Relaxed crystal structures

LiTi3S6 (P-3m1), relaxed in r2SCAN+rVV10:
{"group": "P-3m1", "cell": {"a": 3.414, "c": 17.627}, "sites": [["Li", "1a", 0, 0, 0], ["Ti", "1b", 0, 0, 0.5], ["Ti", "2c", 0, 0, 0.1774], ["S", "2d", "1/3", "2/3", 0.092], ["S", "2d", "1/3", "2/3", 0.4203], ["S", "2d", "1/3", "2/3", 0.7446]]}

HfTi3S6 (R-3), relaxed in r2SCAN+rVV10:
{"group": "R-3", "cell": {"a": 6.042, "c": 17.27}, "sites": [["Hf", "3a", 0, 0, 0], ["Ti", "3b", 0, 0, 0.5], ["Ti", "6c", 0, 0, 0.3348], ["S", "18f", 0.3268, -0.0047, 0.2483]]}

Ta3NbS6 (P6322), relaxed in r2SCAN+rVV10:
{"group": "P6_322", "cell": {"a": 5.752, "c": 12.692}, "sites": [["Nb", "2c", "1/3", "2/3", 0.25], ["Ta", "2a", 0, 0, 0], ["Ta", "4f", "1/3", "2/3", 0.9987], ["S", "12i", 0.332, 0.0015, 0.3764]]}

TiTa3S6 (P63/mcm), relaxed in r2SCAN+rVV10:
{"group": "P6_3/mcm", "cell": {"a": 5.725, "c": 12.52}, "sites": [["Ti", "2b", 0, 0, 0], ["Ta", "2a", 0, 0, 0.25], ["Ta", "4c", "1/3", "2/3", 0.25], ["S", "12k", 0.3355, 0, 0.1238]]}

TiTa3S6 (P63/mcm), relaxed in rev-vdW-DF2:
{"group": "P6_3/mcm", "cell": {"a": 5.722, "c": 12.478}, "sites": [["Ti", "2b", 0, 0, 0], ["Ta", "2a", 0, 0, 0.25], ["Ta", "4c", "1/3", "2/3", 0.25], ["S", "12k", 0.3359, 0, 0.1223]]}

TiTa3S6 (P6322), relaxed in r2SCAN+rVV10:
{"group": "P6_322", "cell": {"a": 5.755, "c": 12.396}, "sites": [["Ti", "2c", "1/3", "2/3", 0.25], ["Ta", "6g", 0.3341, 0, 0], ["S", "12i", 0.6692, 0.0027, 0.1266]]}

Ta3MoS6 (P6322), relaxed in r2SCAN+D4:
{"group": "P6_322", "cell": {"a": 5.743, "c": 12.294}, "sites": [["Mo", "2c", "1/3", "2/3", 0.25], ["Ta", "2a", 0, 0, 0], ["Ta", "4f", "1/3", "2/3", 0.9975], ["S", "12i", 0.3315, -0.0017, 0.3725]]}

Ta3MoS6 (P63/mcm), relaxed in r2SCAN+rVV10:
{"group": "P6_3/mcm", "cell": {"a": 5.734, "c": 12.384}, "sites": [["Mo", "2b", 0, 0, 0], ["Ta", "2a", 0, 0, 0.25], ["Ta", "4c", "1/3", "2/3", 0.25], ["S", "12k", 0.3367, 0, 0.1225]]}

TiTa3S6 (Cmcm), relaxed in r2SCAN+rVV10:
{"group": "Cmcm", "cell": {"a": 3.297, "b": 17.174, "c": 12.552}, "sites": [["Ti", "4a", 0, 0, 0], ["Ta", "4c", 0, 0.001, 0.25], ["Ta", "4c", 0, 0.3269, 0.25], ["Ta", "4c", 0, 0.6649, 0.25], ["S", "8f", 0, 0.1102, 0.1227], ["S", "8f", 0, 0.4401, 0.1247], ["S", "8f", 0, 0.7745, 0.1238]]}

TiTa3S6 (Pmma), relaxed in r2SCAN+rVV10:
{"group": "Pmma", "cell": {"a": 12.523, "b": 9.886, "c": 5.738}, "sites": [["Ti", "4g", 0, 0.3343, 0], ["Ta", "2e", 0.25, 0, 0.0117], ["Ta", "4k", 0.25, 0.3327, 0.0012], ["Ta", "2f", 0.25, 0.5, 0.4839], ["Ta", "4k", 0.25, 0.1648, 0.4964], ["S", "4i", 0.1232, 0, 0.3352], ["S", "8l", 0.1229, 0.3317, 0.3322], ["S", "4j", 0.1248, 0.5, 0.8217], ["S", "8l", 0.1243, 0.1652, 0.834]]}

TiNb3S6 (Pmma), relaxed in r2SCAN+rVV10:
{"group": "Pmma", "cell": {"a": 12.476, "b": 9.953, "c": 5.774}, "sites": [["Ti", "4g", 0, 0.3311, 0], ["Nb", "2e", 0.25, 0, 0.0126], ["Nb", "4k", 0.25, 0.3327, 0.0018], ["Nb", "2f", 0.25, 0.5, 0.4847], ["Nb", "4k", 0.25, 0.1645, 0.4967], ["S", "4i", 0.1229, 0, 0.3357], ["S", "8l", 0.1223, 0.3316, 0.332], ["S", "4j", 0.1235, 0.5, 0.8235], ["S", "8l", 0.1239, 0.1651, 0.8349]]}

TiNb3S6 (P63/mcm), relaxed in r2SCAN+rVV10:
{"group": "P6_3/mcm", "cell": {"a": 5.762, "c": 12.471}, "sites": [["Ti", "2b", 0, 0, 0], ["Nb", "2a", 0, 0, 0.25], ["Nb", "4c", "1/3", "2/3", 0.25], ["S", "12k", 0.3348, 0, 0.1232]]}

TiNb3S6 (Pm), relaxed in r2SCAN+rVV10:
{"group": "Pm", "cell": {"a": 6.119, "b": 3.36, "c": 8.894, "beta": 101.98}, "sites": [["Nb", "1a", 0.309, 0, 0.009], ["Nb", "1b", 0.685, 0.5, 0.9913], ["Ti", "1a", 0.1227, 0, 0.6446], ["Nb", "1b", 0.872, 0.5, 0.3567], ["S", "1a", 0.5185, 0, 0.8033], ["S", "1b", 0.4731, 0.5, 0.198], ["S", "1a", 0.9622, 0, 0.1565], ["S", "1b", 0.0349, 0.5, 0.842], ["S", "1a", 0.7459, 0, 0.5195], ["S", "1b", 0.2528, 0.5, 0.495]]}
